Relaxed structures from a DFT study of a Si vacancy near the interface of SiO2 on Si0.75Ge0.25(001) strained to Si

They can include metastable forms and reference structures, such as a clean host or a free molecule. Learned potentials proposed many of the starting structures, and made any amorphous part.

A periodic cell (Ge20H6O69Si112, charge +4), relaxed in r2SCAN:
207
Lattice="10.8886 0 0 0 10.8886 0 0.5327 0.1803 30.2467" pbc="T T T"
O 2.851 8.173 0.109
O 8.325 2.768 0.256
Si 1.956 6.889 0.407
Si 8.728 9.225 0.533
Si 4.43 4.093 0.592
Si 3.967 9.328 0.634
Si 1.247 1.131 0.678
Si 7.248 1.609 0.698
Si 7.384 7.276 0.675
Si 9.495 3.794 0.803
Si 2.891 5.36 1.935
Si 5.599 8.186 1.928
Si 8.489 5.61 1.969
Si 2.706 10.756 2.013
Si 0.105 2.59 2.114
Si 5.683 2.75 2.051
Si 8.3 10.895 2.093
Si 4.17 1.335 3.281
Si 1.488 4.046 3.324
Si 7.076 4.164 3.345
Si 4.257 6.773 3.284
Si 9.898 7.031 3.323
Si 1.338 9.256 3.341
Si 6.884 9.537 3.386
Si 9.692 1.28 3.492
Si 2.897 2.73 4.69
Si 8.345 2.742 4.747
Ge 5.6 5.414 4.727
Ge 0.157 5.467 4.721
Si 2.877 8.102 4.688
Si 8.362 8.214 4.694
Ge 0.138 10.719 4.795
Ge 5.513 10.898 4.754
Ge 1.542 1.342 6.099
Ge 6.952 1.39 6.136
Si 4.231 4.049 6.124
Si 9.685 4.071 6.13
Ge 7.001 6.825 6.107
Si 4.174 9.488 6.113
Ge 1.572 6.775 6.167
Si 9.623 9.475 6.218
Si 0.147 2.706 7.508
Si 5.58 2.734 7.536
Si 8.339 5.417 7.514
Si 0.146 8.129 7.541
Si 5.577 8.178 7.5
Si 2.867 10.846 7.523
Si 2.917 5.394 7.553
Si 8.302 10.883 7.552
Si 4.204 1.366 8.849
Si 9.655 1.376 8.89
Si 1.54 4.026 8.87
Si 6.973 4.073 8.879
Si 4.243 6.813 8.885
Si 9.673 6.775 8.877
Si 1.502 9.499 8.88
Si 6.927 9.523 8.88
Si 8.31 8.147 10.227
Si 2.905 2.713 10.282
Si 8.323 2.736 10.299
Ge 5.605 5.428 10.296
Ge 11.033 5.375 10.274
Si 2.881 8.178 10.279
Ge 5.54 10.892 10.276
Ge 11.016 10.857 10.289
Si 9.61 9.476 11.63
Ge 1.543 1.361 11.674
Ge 6.898 1.417 11.692
Si 4.237 4.063 11.681
Si 9.671 4.056 11.702
Ge 1.535 6.774 11.662
Ge 6.991 6.823 11.699
Si 4.178 9.557 11.679
Si 10.949 8.096 13.012
Si 5.574 8.229 13.03
Si 8.238 10.819 12.993
Si 11.062 2.707 13.084
Si 2.932 5.421 13.086
Si 8.352 5.419 13.124
Si 5.551 2.779 13.178
Si 2.869 10.89 13.153
Si 9.594 1.303 14.255
Si 1.423 9.432 14.318
Si 1.564 4.066 14.421
Si 4.268 6.886 14.388
Si 6.893 9.54 14.44
Si 6.98 4.136 14.522
Si 9.657 6.799 14.506
Si 4.181 1.425 14.557
Si 10.893 10.753 15.606
Si 8.386 2.657 15.742
Si 2.808 8.161 15.729
Si 8.279 8.219 15.832
Ge 11.103 5.415 15.856
Ge 5.782 5.755 15.876
Ge 5.587 10.928 15.928
Si 3.038 2.976 15.984
O 1.059 0.926 16.264
Si 10.084 3.631 17.019
Si 4.22 4.612 17.136
Si 3.963 9.627 17.099
Si 9.421 9.763 17.144
Si 7.299 1.175 17.194
Si 1.819 6.59 17.171
Si 0.81 1.997 17.468
O 2.323 2.614 17.459
Ge 6.952 7.186 17.536
O 3.034 5.615 17.67
O 8.359 10.904 17.662
H 3.028 10.553 17.798
O 5.036 3.99 18.382
H 9.659 4.006 18.378
O 10.006 8.978 18.443
O 6.807 2.028 18.479
O 1.109 7.237 18.47
Si 5.344 8.595 18.649
O 11.176 1.169 18.744
Si 6.334 3.422 19.161
O 7.564 4.49 19.158
O 9.596 6.438 19.201
Si 10.641 7.692 19.223
Si 8.03 6.031 19.43
O 5.912 9.907 19.452
O 4.754 7.554 19.763
Si 10.923 1.257 20.353
O 9.337 1.214 20.724
O 5.863 3.137 20.653
O 11.042 8.168 20.703
O 0.693 2.648 20.801
O 4.641 0.832 21.034
O 7.746 6.356 20.993
Si 5.632 10.452 20.974
O 0.715 10.81 20.978
O 3.263 3.032 21.225
Si 4.549 7.699 21.382
Si 4.703 2.385 21.495
O 1.57 5.013 21.598
Si 10.945 9.486 21.648
O 7.045 10.922 21.564
Si 1.77 3.393 21.746
O 3.02 7.311 21.712
O 4.933 9.226 21.776
Si 8.595 0.297 21.854
O 9.366 9.763 21.897
O 5.506 6.693 22.194
Si 6.999 6.137 22.429
Si 2.304 6.111 22.532
O 6.985 4.579 22.882
O 5.181 2.571 23.032
O 0.805 9.214 23.043
O 1.472 2.847 23.235
O 8.713 1.028 23.284
O 3.454 5.284 23.323
O 7.674 7.003 23.618
O 1.321 6.721 23.656
Si 6.189 3.543 23.852
H 1.947 3.222 23.983
Si 0.652 8.089 24.187
O 9.998 7.798 24.478
Si 8.059 1.249 24.732
O 7.177 2.604 24.721
O 5.332 4.435 24.905
Si 3.9 5.165 24.855
Si 8.571 7.262 24.933
O 7.164 10.833 25.149
O 2.741 4.232 25.519
O 3.99 6.614 25.561
O 1.326 8.611 25.55
O 9.282 1.464 25.78
O 8.742 5.857 25.753
O 7.935 8.389 25.924
O 5.41 8.857 25.946
Si 6.859 9.58 26.129
H 2.759 10.646 26.096
O 0.712 2.767 26.387
Si 4.502 7.7 26.636
Si 2.11 9.462 26.664
Si 2.002 3.634 26.807
Si 10.122 2.287 26.865
Si 8.934 5.228 27.218
O 9.332 3.655 27.26
O 3.228 8.451 27.315
O 3.04 2.674 27.593
O 6.889 10.2 27.649
O 5.236 4.178 27.656
O 1.626 4.897 27.768
O 5.333 6.869 27.781
O 1.068 9.963 27.826
O 5.31 1.477 27.975
O 7.555 5.399 28.04
O 10.116 6.076 28
O 10.346 1.249 28.119
Si 4.503 2.85 28.23
Si 5.975 5.478 28.292
Si 6.135 0.28 28.683
Si 0.549 5.55 28.754
Si 10.961 10.793 28.765
O 9.776 9.748 29.293
H 7.657 7.222 29.49
O 7.241 0.991 29.642
O 1.338 6.761 29.584
O 5.122 10.268 29.592
O 4.353 3.14 29.837
O 10.992 4.433 29.827
H 2.407 2.093 29.862
O 5.746 5.386 29.925
O 0.755 0.253 30.198

A periodic cell (Ge20H6O69Si112, charge -1, net moment 1 μB), relaxed in r2SCAN:
207
Lattice="10.8886 0 0 0 10.8886 0 0.5327 0.1803 30.2467" pbc="T T T"
O 2.581 8.354 0.18
O 8.349 2.686 0.268
Si 9.482 8.858 0.641
Si 3.844 9.336 0.649
Si 4.314 4.228 0.685
Si 7.543 7.341 0.746
Si 1.235 7.496 0.698
Si 1.306 1.198 0.766
Si 7.304 1.503 0.767
Si 9.471 3.761 0.849
Si 2.661 5.588 1.883
Si 5.594 8.173 1.868
Si 5.668 2.759 2.043
Si 8.377 5.513 1.996
Si 8.473 10.716 2.015
Si 2.761 10.82 2.102
Si 0.089 2.599 2.18
Si 1.384 9.224 3.242
Si 4.202 1.377 3.317
Si 1.521 4.082 3.333
Si 4.222 6.787 3.26
Si 6.906 9.528 3.324
Si 7.031 4.108 3.387
Si 9.735 6.831 3.41
Si 9.667 1.217 3.493
Si 2.89 2.74 4.714
Ge 5.557 5.414 4.716
Si 2.919 8.185 4.674
Si 8.304 8.18 4.702
Ge 0.192 10.694 4.75
Ge 5.556 10.888 4.736
Si 8.357 2.706 4.76
Ge 0.163 5.417 4.774
Ge 1.525 1.325 6.104
Si 4.215 4.057 6.149
Ge 1.592 6.817 6.134
Ge 6.959 6.81 6.133
Si 4.215 9.489 6.137
Ge 6.96 1.377 6.155
Si 9.687 4.032 6.17
Si 9.636 9.465 6.172
Si 0.156 2.681 7.53
Si 5.578 2.731 7.533
Si 2.898 5.418 7.547
Si 8.327 5.405 7.509
Si 0.142 8.131 7.515
Si 5.578 8.174 7.531
Si 2.881 10.857 7.513
Si 8.321 10.863 7.538
Si 4.21 1.362 8.863
Si 9.661 1.351 8.909
Si 1.538 4.029 8.881
Si 6.972 4.061 8.891
Si 4.23 6.812 8.909
Si 9.679 6.769 8.869
Si 1.507 9.495 8.871
Si 6.952 9.508 8.894
Si 8.328 8.137 10.219
Si 2.908 2.715 10.268
Si 8.323 2.726 10.287
Ge 5.597 5.417 10.286
Ge 11.027 5.374 10.258
Si 2.869 8.181 10.271
Ge 11.022 10.838 10.285
Ge 5.548 10.886 10.261
Si 9.623 9.454 11.643
Ge 1.554 1.35 11.677
Ge 6.91 1.395 11.699
Si 9.676 4.045 11.702
Si 4.239 4.051 11.692
Ge 1.53 6.769 11.667
Ge 6.999 6.812 11.694
Si 4.184 9.549 11.679
Si 11.059 2.699 13.047
Si 10.957 8.084 13.009
Si 5.574 8.217 12.996
Si 8.246 10.803 12.984
Si 2.929 5.414 13.068
Si 8.354 5.413 13.097
Si 2.877 10.885 13.136
Si 5.554 2.764 13.16
Si 9.624 1.271 14.251
Si 1.435 9.415 14.319
Si 1.57 4.041 14.41
Si 4.281 6.872 14.374
Si 6.896 9.511 14.428
Si 6.992 4.119 14.504
Si 9.661 6.785 14.503
Si 4.199 1.406 14.562
Si 10.908 10.734 15.591
Si 8.389 2.635 15.702
Si 2.817 8.143 15.708
Ge 11.106 5.398 15.821
Ge 5.781 5.725 15.848
Si 8.278 8.2 15.813
Si 3.037 2.958 15.95
Ge 5.597 10.906 15.906
O 1.078 0.866 16.323
Si 10.086 3.606 16.985
Si 4.218 4.589 17.087
Si 1.824 6.561 17.133
Si 3.968 9.606 17.091
Si 9.425 9.74 17.098
Si 7.313 1.152 17.158
Si 0.818 1.996 17.455
O 2.328 2.61 17.453
Ge 6.939 7.171 17.515
O 3.038 5.592 17.662
O 8.382 10.893 17.662
H 3.039 10.532 17.797
H 9.648 3.976 18.343
O 5.028 3.97 18.36
O 10.004 8.957 18.424
O 6.821 2.007 18.463
O 1.11 7.197 18.455
Si 5.337 8.564 18.618
O 11.215 1.215 18.787
Si 6.329 3.401 19.122
O 7.553 4.473 19.18
O 9.593 6.413 19.215
Si 10.638 7.666 19.181
Si 8.009 6.03 19.404
O 5.932 9.856 19.469
O 4.733 7.543 19.766
Si 10.918 1.244 20.37
O 5.847 3.107 20.621
O 9.325 1.187 20.723
O 11.04 8.141 20.676
O 0.664 2.609 20.924
O 4.634 0.799 21.025
O 7.744 6.342 20.993
Si 5.628 10.418 20.964
O 0.692 10.782 20.992
O 3.252 2.988 21.247
Si 4.542 7.68 21.375
Si 4.708 2.355 21.477
O 1.577 4.978 21.646
Si 10.918 9.443 21.628
O 7.026 10.91 21.584
O 3.018 7.282 21.736
Si 8.584 0.268 21.849
Si 1.778 3.36 21.813
O 4.919 9.208 21.787
O 9.336 9.722 21.867
O 5.499 6.677 22.191
Si 6.998 6.131 22.426
Si 2.312 6.087 22.57
O 6.969 4.572 22.883
O 5.197 2.541 23.011
O 0.757 9.169 23.034
O 8.733 0.988 23.279
O 1.53 2.836 23.317
O 3.456 5.261 23.363
O 7.657 6.996 23.626
O 1.314 6.701 23.673
Si 6.186 3.52 23.849
H 1.957 3.258 24.071
Si 0.627 8.063 24.205
O 9.98 7.739 24.488
Si 8.091 1.235 24.736
O 7.2 2.586 24.685
O 5.313 4.373 24.912
Si 3.897 5.141 24.907
Si 8.539 7.241 24.966
O 7.186 10.83 25.148
O 1.31 8.611 25.541
O 2.713 4.25 25.571
O 4.029 6.605 25.56
O 9.326 1.474 25.746
O 8.662 5.836 25.772
O 7.939 8.408 25.927
O 5.422 8.852 25.902
H 2.824 10.595 25.95
Si 6.851 9.595 26.157
O 0.706 2.792 26.442
Si 4.527 7.706 26.643
Si 2.139 9.487 26.624
Si 10.115 2.28 26.903
Si 1.986 3.668 26.899
O 9.269 3.626 27.236
Si 8.905 5.21 27.254
O 3.241 8.465 27.266
O 3.048 2.7 27.63
O 6.825 10.235 27.646
O 5.211 4.227 27.68
O 1.135 10.094 27.73
O 1.605 4.926 27.831
O 5.383 6.902 27.762
O 10.113 6.054 27.945
O 5.308 1.525 28.042
O 10.304 1.218 28.115
O 7.536 5.379 28.08
Si 4.501 2.9 28.31
Si 5.961 5.508 28.365
Si 6.082 0.276 28.754
Si 0.525 5.62 28.829
Si 11.015 10.798 28.785
O 9.958 9.69 29.326
O 1.232 6.862 29.569
H 7.789 7.241 29.566
O 5.018 10.245 29.556
O 7.205 0.934 29.702
O 10.908 4.466 29.836
O 4.344 3.235 29.882
H 2.46 2.263 30.031
O 5.696 5.456 29.965
O 0.913 0.358 30.114

A periodic cell (Ge20H6O69Si112, charge -2), relaxed in r2SCAN:
207
Lattice="10.8886 0 0 0 10.8886 0 0.5327 0.1803 30.2467" pbc="T T T"
O 2.931 8.187 0.122
O 8.352 2.706 0.285
Si 1.771 7.106 0.621
Si 1.412 1.237 0.722
Si 4.543 4.09 0.659
Si 4.062 9.271 0.656
Si 7.337 1.518 0.826
Si 9.473 3.739 0.944
Si 9.354 9.005 1.056
Si 7.759 7.244 1.191
Si 2.911 5.378 1.798
Si 5.701 8.158 1.999
Si 2.911 10.88 1.999
Si 5.769 2.752 2.109
Si 0.117 2.517 2.161
Si 0.276 7.947 2.223
Si 8.354 10.82 2.197
Si 8.657 5.407 2.411
Si 1.429 4.173 3.208
Si 4.167 1.491 3.335
Si 4.231 6.779 3.272
Si 1.54 9.536 3.38
Si 7.045 4.114 3.515
Si 6.841 9.59 3.495
Si 9.638 1.304 3.582
Ge 10.663 5.862 3.927
Si 8.356 8.166 4.628
Si 2.772 2.878 4.689
Si 2.905 8.18 4.693
Ge 5.443 0.097 4.796
Ge 5.549 5.473 4.775
Si 8.338 2.753 4.891
Ge 0.13 10.796 4.859
Ge 1.311 6.832 5.887
Si 9.717 4.27 5.993
Ge 1.472 1.453 6.133
Si 4.13 4.137 6.141
Ge 6.949 6.94 6.123
Ge 6.887 1.427 6.205
Si 4.138 9.541 6.161
Si 9.514 9.501 6.169
Si 2.707 5.507 7.415
Si 8.286 5.461 7.447
Si 5.492 2.808 7.536
Si 10.937 2.844 7.458
Si 5.513 8.224 7.533
Si 10.947 8.178 7.457
Si 2.796 10.923 7.515
Si 8.253 10.917 7.56
Si 1.455 4.107 8.842
Si 9.606 6.824 8.836
Si 4.084 6.872 8.83
Si 1.407 9.545 8.834
Si 4.141 1.42 8.859
Si 9.588 1.462 8.861
Si 6.909 4.15 8.851
Si 6.88 9.56 8.901
Si 2.823 2.782 10.237
Ge 10.951 5.437 10.234
Ge 5.483 5.483 10.22
Si 2.777 8.244 10.236
Si 8.26 8.182 10.204
Ge 10.929 10.911 10.237
Si 8.241 2.804 10.259
Ge 5.478 10.943 10.257
Ge 1.475 1.4 11.641
Ge 1.456 6.825 11.644
Si 9.551 9.513 11.618
Ge 6.849 1.454 11.679
Si 4.167 4.104 11.661
Si 9.603 4.103 11.677
Ge 6.905 6.855 11.653
Si 4.106 9.595 11.654
Si 10.982 2.744 13.019
Si 2.858 5.464 13.041
Si 10.886 8.139 12.986
Si 5.5 8.262 12.969
Si 8.176 10.854 12.968
Si 5.481 2.81 13.136
Si 8.27 5.461 13.066
Si 2.799 10.934 13.106
Si 9.562 1.312 14.239
Si 1.371 9.458 14.302
Si 1.503 4.08 14.378
Si 4.217 6.912 14.352
Si 6.824 9.55 14.405
Si 4.128 1.44 14.539
Si 6.927 4.153 14.48
Si 9.588 6.827 14.469
Si 10.844 10.767 15.577
Si 8.318 2.669 15.689
Si 2.76 8.184 15.691
Ge 11.035 5.432 15.787
Ge 5.716 5.752 15.823
Si 8.211 8.234 15.787
Si 2.968 2.995 15.92
Ge 5.523 10.933 15.892
O 1.017 0.881 16.331
Si 10.024 3.639 16.961
Si 7.245 1.174 17.136
Si 4.154 4.617 17.062
Si 1.763 6.588 17.091
Si 3.92 9.617 17.108
Si 9.358 9.766 17.077
Si 0.756 2.032 17.438
O 2.263 2.651 17.431
Ge 6.892 7.178 17.49
O 2.975 5.622 17.638
O 8.318 10.921 17.648
H 2.995 10.535 17.832
O 4.955 3.99 18.343
H 9.608 4.004 18.329
O 1.052 7.226 18.416
O 9.934 8.978 18.41
O 6.74 2.012 18.451
Si 5.31 8.554 18.619
O 11.163 1.27 18.788
Si 6.256 3.413 19.097
O 7.492 4.473 19.143
Si 10.58 7.681 19.145
O 9.542 6.423 19.186
Si 7.961 6.026 19.374
O 5.932 9.832 19.477
O 4.747 7.523 19.787
Si 10.886 1.248 20.37
O 5.784 3.128 20.605
O 11.004 8.135 20.642
O 9.298 1.182 20.744
O 4.634 0.777 21.008
O 0.634 2.595 20.966
O 7.725 6.29 20.981
Si 5.629 10.396 20.967
O 0.667 10.773 20.956
O 3.223 2.929 21.306
Si 4.565 7.657 21.395
Si 4.697 2.326 21.48
Si 10.907 9.431 21.599
O 7.017 10.895 21.607
O 1.591 4.954 21.655
O 3.044 7.247 21.758
O 4.923 9.191 21.802
Si 8.575 0.25 21.87
Si 1.754 3.336 21.852
O 9.329 9.705 21.869
O 5.526 6.67 22.234
Si 7.018 6.082 22.43
Si 2.323 6.058 22.584
O 6.965 4.526 22.901
O 5.227 2.477 23.003
O 0.78 9.153 22.986
O 8.747 0.949 23.306
O 1.48 2.848 23.364
O 3.445 5.228 23.403
O 7.749 6.921 23.608
O 1.302 6.68 23.657
Si 6.195 3.457 23.863
H 1.91 3.274 24.114
Si 0.671 8.072 24.182
O 10.025 7.793 24.519
O 7.208 2.525 24.707
Si 8.12 1.185 24.774
O 5.297 4.289 24.918
Si 3.901 5.092 24.943
Si 8.615 7.179 24.958
O 7.239 10.759 25.184
O 1.443 8.623 25.462
O 2.704 4.227 25.627
O 4.095 6.553 25.585
O 8.817 5.762 25.729
O 9.364 1.439 25.77
O 7.944 8.293 25.929
O 5.447 8.836 26.009
Si 6.917 9.522 26.202
H 2.815 10.595 26.235
O 0.813 2.611 26.546
Si 4.568 7.643 26.699
Si 2.131 9.389 26.715
Si 10.179 2.169 26.967
Si 2.086 3.525 26.964
Si 9.068 5.169 27.231
O 9.396 3.571 27.267
O 3.244 8.346 27.31
O 3.255 2.601 27.573
O 5.423 4.148 27.65
O 7.018 10.149 27.69
O 5.45 6.824 27.787
O 0.979 9.808 27.763
O 10.321 6.004 27.85
O 5.507 1.435 27.952
O 1.704 4.69 27.998
O 7.702 5.433 28.042
O 10.286 1.054 28.146
Si 4.708 2.81 28.258
Si 6.122 5.451 28.352
Si 6.25 0.224 28.759
Si 0.63 5.548 28.867
Si 11.054 10.677 28.877
O 1.437 6.777 29.529
O 5.177 10.204 29.551
O 7.31 0.925 29.735
O 10.079 9.671 29.689
O 4.578 3.099 29.836
O 1.203 0.382 29.936
O 10.829 4.577 29.932
O 5.894 5.352 29.946
H 8.193 6.936 30.03
H 2.49 2.481 30.114

A periodic cell (Ge20H6O69Si112, charge +2), relaxed in r2SCAN:
207
Lattice="10.8886 0 0 0 10.8886 0 0.5327 0.1803 30.2467" pbc="T T T"
O 0.496 10.551 0.083
O 8.369 2.932 0.359
Si 1.8 7.298 0.355
Si 1.419 1.056 0.632
Si 4.334 4.21 0.59
Si 4.22 9.258 0.594
Si 7.293 1.731 0.719
Si 9.042 9.117 0.775
Si 9.557 3.882 0.996
Si 7.766 7.162 1.189
Si 0.422 9.002 1.289
Si 2.729 5.53 1.787
Si 3.049 10.898 1.932
Si 0.183 2.492 2.047
Si 5.697 2.916 2.006
Si 5.712 8.066 1.984
Si 8.227 0.034 2.062
Si 8.774 5.501 2.611
Si 1.462 4.081 3.216
Si 4.175 6.763 3.239
Si 4.264 1.512 3.279
Si 1.521 9.666 3.263
Si 6.813 9.595 3.381
Si 9.629 1.295 3.45
Si 7.032 4.169 3.49
Ge 10.671 5.381 4.425
Si 2.784 8.147 4.567
Si 2.829 2.8 4.677
Ge 5.428 0.045 4.787
Si 8.261 2.675 4.791
Ge 5.469 5.439 4.753
Si 8.12 8.327 4.844
Ge 0.106 10.838 4.788
Ge 1.29 6.811 5.907
Ge 1.472 1.424 6.109
Si 4.119 4.086 6.148
Si 9.576 4.06 6.12
Ge 6.856 6.846 6.147
Si 4.047 9.496 6.081
Ge 6.866 1.371 6.184
Si 9.593 9.509 6.173
Si 2.695 5.461 7.419
Si 10.954 2.749 7.514
Si 5.484 2.762 7.538
Si 8.235 5.426 7.503
Si 10.935 8.136 7.491
Si 5.427 8.226 7.522
Si 2.776 10.889 7.504
Si 8.221 10.885 7.561
Si 4.068 6.821 8.836
Si 1.419 9.505 8.845
Si 4.13 1.374 8.85
Si 9.583 1.386 8.89
Si 1.443 4.076 8.86
Si 6.882 4.084 8.885
Si 9.586 6.784 8.856
Si 6.85 9.517 8.884
Si 2.819 2.743 10.247
Ge 5.468 5.442 10.243
Si 8.23 8.145 10.213
Si 8.234 2.75 10.284
Ge 10.941 5.403 10.258
Si 2.776 8.203 10.256
Ge 5.463 10.913 10.269
Ge 10.933 10.857 10.266
Si 9.536 9.47 11.627
Ge 1.474 1.365 11.655
Ge 6.836 1.415 11.696
Si 4.153 4.065 11.678
Si 9.597 4.062 11.694
Ge 1.452 6.788 11.663
Ge 6.891 6.82 11.671
Si 4.105 9.554 11.668
Si 10.981 2.712 13.04
Si 10.881 8.107 13.003
Si 5.495 8.229 12.996
Si 8.167 10.817 12.98
Si 2.853 5.432 13.064
Si 8.262 5.426 13.081
Si 2.799 10.902 13.123
Si 5.477 2.784 13.157
Si 9.552 1.279 14.244
Si 1.374 9.423 14.317
Si 1.503 4.048 14.4
Si 4.216 6.878 14.379
Si 6.825 9.519 14.427
Si 6.921 4.131 14.505
Si 9.585 6.795 14.487
Si 4.13 1.411 14.553
Si 10.845 10.745 15.588
Si 8.326 2.647 15.7
Si 2.768 8.162 15.716
Ge 11.036 5.405 15.808
Si 8.218 8.21 15.805
Si 2.975 2.968 15.945
Ge 5.721 5.737 15.857
Ge 5.528 10.912 15.906
O 1.014 0.895 16.286
Si 10.027 3.612 16.983
Si 4.159 4.592 17.098
Si 1.763 6.572 17.123
Si 3.923 9.612 17.126
Si 9.368 9.749 17.103
Si 7.247 1.162 17.156
O 2.267 2.618 17.438
Si 0.76 1.996 17.453
Ge 6.9 7.174 17.518
O 2.971 5.596 17.643
O 8.319 10.903 17.64
H 2.98 10.546 17.801
H 9.588 3.993 18.336
O 4.962 3.971 18.366
O 1.053 7.217 18.432
O 9.94 8.96 18.419
O 6.746 2.007 18.455
Si 5.328 8.579 18.651
O 11.163 1.193 18.768
Si 6.27 3.403 19.127
O 7.5 4.469 19.139
O 9.551 6.411 19.191
Si 10.585 7.671 19.179
Si 7.976 6.011 19.403
O 5.961 9.851 19.495
O 4.753 7.538 19.79
Si 10.918 1.228 20.367
O 5.819 3.123 20.636
O 10.996 8.137 20.669
O 9.334 1.188 20.755
O 0.694 2.595 20.88
O 4.662 0.779 21.036
O 7.735 6.286 20.998
Si 5.668 10.409 21
O 0.697 10.765 20.98
O 3.261 2.942 21.338
Si 4.573 7.669 21.404
Si 4.726 2.324 21.516
O 1.607 4.966 21.618
Si 10.923 9.435 21.634
O 7.052 10.92 21.642
Si 1.769 3.346 21.812
O 3.047 7.272 21.757
O 4.968 9.19 21.819
Si 8.612 0.282 21.902
O 9.355 9.733 21.93
O 5.517 6.654 22.225
Si 7.009 6.085 22.441
Si 2.34 6.059 22.556
O 6.977 4.537 22.934
O 5.268 2.467 23.04
O 0.786 9.132 23.024
O 8.806 1.021 23.329
O 1.431 2.864 23.319
O 3.47 5.217 23.362
O 7.704 6.945 23.63
O 1.348 6.658 23.677
Si 6.215 3.467 23.892
H 1.859 3.302 24.06
Si 0.665 8.024 24.186
O 10.029 7.694 24.521
Si 8.145 1.219 24.781
O 7.247 2.568 24.766
O 5.292 4.29 24.948
Si 3.92 5.131 24.898
Si 8.588 7.175 24.96
O 7.255 10.781 25.117
O 4.135 6.608 25.517
O 1.36 8.58 25.526
O 2.688 4.35 25.634
O 8.715 5.757 25.771
O 9.328 1.387 25.902
O 7.978 8.328 25.941
O 5.48 8.897 25.991
Si 6.954 9.568 26.146
H 2.741 10.62 26.161
O 0.786 2.66 26.428
Si 4.603 7.685 26.627
Si 2.141 9.385 26.671
Si 2.047 3.565 26.883
Si 10.209 2.206 26.973
Si 9.013 5.17 27.248
O 9.417 3.584 27.346
O 3.288 8.391 27.273
O 3.193 2.613 27.502
O 7.065 10.268 27.623
O 5.367 4.169 27.686
O 5.472 6.862 27.734
O 10.262 6.038 27.858
O 1.079 9.807 27.857
O 5.409 1.484 28.03
O 1.613 4.62 28.025
O 7.674 5.393 28.133
O 10.525 1.173 28.255
Si 4.595 2.858 28.252
Si 6.078 5.485 28.33
Si 6.342 0.341 28.693
Si 0.618 5.615 28.801
Si 10.997 10.618 28.83
O 1.522 6.866 29.316
O 9.768 9.731 29.407
O 7.427 1.163 29.573
H 2.234 1.852 29.574
O 5.43 10.275 29.632
O 4.304 3.201 29.831
O 5.747 5.44 29.929
O 10.873 4.867 30.078
H 8.231 6.666 30.116
O 3.677 8.352 30.214
